Relaxed structures: ScPd2Pb

Films of ScPd2Pb with (110) faces were cut to different thicknesses. Each has the bulk's composition, and bare surfaces. The in-plane lattice was held at the bulk's, and all atoms relaxed.

ScPd2Pb (Fm-3m), relaxed in r2SCAN-L (VASP):
{"group": "Fm-3m", "cell": {"a": 6.679}, "sites": [["Pb", "4b", 0, 0, 0.5], ["Pd", "8c", 0.25, 0.25, 0.25], ["Sc", "4a", 0, 0, 0]]}

ScPd2Pb (Fm-3m), relaxed in OFR2 (VASP):
{"group": "Fm-3m", "cell": {"a": 6.6}, "sites": [["Pb", "4b", 0, 0, 0.5], ["Pd", "8c", 0.25, 0.25, 0.25], ["Sc", "4a", 0, 0, 0]]}

The (110) surface of ScPd2Pb (Fm-3m), 4.7 Å film, relaxed in r2SCAN (VASP):
8
Lattice="4.7007 0 0 0 6.6477 0 0 0 15.33" pbc="T T F"
Pb 2.35 0 6.215
Pd 0 1.772 6.674
Sc 2.35 3.324 6.717
Pd 0 4.876 6.674
Sc 0 0 8.613
Pd 2.35 1.552 8.656
Pd 2.35 5.096 8.656
Pb 0 3.324 9.115

The (110) surface of ScPd2Pb (Fm-3m), 4.7 Å film, relaxed in PBEsol (VASP):
8
Lattice="4.6596 0 0 0 6.5897 0 0 0 15.33" pbc="T T F"
Pb 2.33 0 6.227
Pd 0 1.74 6.689
Sc 2.33 3.295 6.694
Pd 0 4.85 6.689
Sc 0 0 8.636
Pd 2.33 1.555 8.641
Pd 2.33 5.034 8.641
Pb 0 3.295 9.103

The (110) surface of ScPd2Pb (Fm-3m), 7.0 Å film, relaxed in r2SCAN (VASP):
12
Lattice="4.7007 0 0 0 6.6477 0 0 0 17.66" pbc="T T F"
Pb 2.35 0 6.244
Pd 0 1.657 6.618
Sc 2.35 3.324 6.59
Pd 0 4.99 6.618
Sc 0 0 8.83
Pd 2.35 1.557 8.83
Pb 0 3.324 8.83
Pd 2.35 5.09 8.83
Pd 0 1.657 11.042
Pd 0 4.99 11.042
Sc 2.35 3.324 11.07
Pb 2.35 0 11.416

The (110) surface of ScPd2Pb (Fm-3m), 7.0 Å film, relaxed in PBEsol (VASP):
12
Lattice="4.6596 0 0 0 6.5897 0 0 0 17.66" pbc="T T F"
Pb 2.33 0 6.276
Pd 0 1.638 6.635
Sc 2.33 3.295 6.595
Pd 0 4.952 6.635
Sc 0 0 8.83
Pd 2.33 1.558 8.83
Pb 0 3.295 8.83
Pd 2.33 5.032 8.83
Pd 0 1.638 11.025
Pd 0 4.952 11.025
Sc 2.33 3.295 11.065
Pb 2.33 0 11.384

The (110) surface of ScPd2Pb (Fm-3m), 9.3 Å film, relaxed in r2SCAN (VASP):
16
Lattice="4.7007 0 0 0 6.6477 0 0 0 19.9901" pbc="T T F"
Pb 2.35 0 6.044
Sc 2.35 3.324 6.578
Pd 0 1.624 6.701
Pd 0 5.024 6.701
Pd 2.35 1.529 8.637
Pd 2.35 5.119 8.637
Sc 0 0 8.879
Pb 0 3.324 8.907
Pb 2.35 0 11.083
Sc 2.35 3.324 11.111
Pd 0 1.795 11.353
Pd 0 4.852 11.353
Pd 2.35 1.7 13.289
Pd 2.35 4.948 13.289
Sc 0 0 13.412
Pb 0 3.324 13.946

The (110) surface of ScPd2Pb (Fm-3m), 9.3 Å film, relaxed in PBEsol (VASP):
16
Lattice="4.6596 0 0 0 6.5897 0 0 0 19.9901" pbc="T T F"
Pb 2.33 0 6.09
Sc 2.33 3.295 6.585
Pd 0 1.605 6.728
Pd 0 4.985 6.728
Pd 2.33 1.528 8.646
Pd 2.33 5.061 8.646
Sc 0 0 8.897
Pb 0 3.295 8.92
Pb 2.33 0 11.07
Sc 2.33 3.295 11.093
Pd 0 1.767 11.344
Pd 0 4.823 11.344
Pd 2.33 1.69 13.262
Pd 2.33 4.9 13.262
Sc 0 0 13.405
Pb 0 3.295 13.9
